Relaxed surfaces of LiTe2In4P3 (I-4m2)

Miller indices refer to the conventional cell with roughly a = 4.2 Å, c = 30.9 Å. A slab's termination, or an adsorbate's site, needn't be the most stable one. Unless it was free, the lattice is the bulk crystal's, which may come from another functional.

A (001) slab (4 In, 1 Li, 3 P and 2 Te atoms), relaxed in r2SCAN+rVV10 with the first 4 atoms held:
10
Lattice="4.2551 0 0 0 4.2551 0 0 0 28.146" pbc="T T F"
P 2.128 0 12.033
In 0 0 13.468
P 0 2.128 14.9
In 2.128 2.128 16.333
Li 0 0 7.299
Te 0 2.128 8.764
In 2.128 2.128 10.639
P 2.128 0 17.729
In 0 0 19.216
Te 0 2.128 20.968
